Relaxed crystal structures

Na2MnI4 (Pbam), relaxed in r2SCAN+U+rVV10:
{"group": "Pbam", "cell": {"a": 7.974, "b": 13.653, "c": 4.32}, "sites": [["Na", "4h", 0.0951, 0.3214, 0.5], ["Mn", "2a", 0, 0, 0], ["I", "4h", 0.2439, 0.0429, 0.5], ["I", "4g", 0.3869, 0.2994, 0]]}

Mn2I3Cl (C2), relaxed in r2SCAN+U+rVV10:
{"group": "C2", "cell": {"a": 13.281, "b": 6.103, "c": 6.098, "beta": 118.07}, "sites": [["Mn", "4c", 0.8812, 0, 0.6462], ["Cl", "2a", 0, 0.2161, 0], ["I", "2b", 0, 0.7261, 0.5], ["I", "4c", 0.7507, 0.2379, 0.2329]]}

ZnMnI4 (P-42c), relaxed in r2SCAN+U+rVV10:
{"group": "P-42c", "cell": {"a": 6.162, "c": 11.803}, "sites": [["Zn", "2e", 0, 0, 0], ["Mn", "2b", 0.5, 0, 0.25], ["I", "8n", 0.2427, 0.2615, 0.1214]]}

KMnI3 (Pnma), relaxed in r2SCAN+U+rVV10:
{"group": "Pnma", "cell": {"a": 8.185, "b": 11.235, "c": 7.732}, "sites": [["K", "4c", 0.0896, 0.25, 0.9652], ["Mn", "4b", 0, 0, 0.5], ["I", "4c", 0.4899, 0.25, 0.0995], ["I", "8d", 0.307, 0.0461, 0.6888]]}

Mn2I3F (C2), relaxed in r2SCAN+U+rVV10:
{"group": "C2", "cell": {"a": 13.678, "b": 6.766, "c": 4.21, "beta": 107.01}, "sites": [["Mn", "4c", 0.8732, 0, 0.8531], ["F", "2a", 0, 0.1597, 0], ["I", "2b", 0, 0.7686, 0.5], ["I", "4c", 0.7988, 0.2562, 0.2897]]}

Mn2I3Cl (C2), relaxed in r2SCAN+U:
{"group": "C2", "cell": {"a": 13.343, "b": 6.525, "c": 6.277, "beta": 119.19}, "sites": [["Mn", "4c", 0.8789, 0, 0.6407], ["Cl", "2a", 0, 0.1915, 0], ["I", "2b", 0, 0.75, 0.5], ["I", "4c", 0.7564, 0.2532, 0.2538]]}
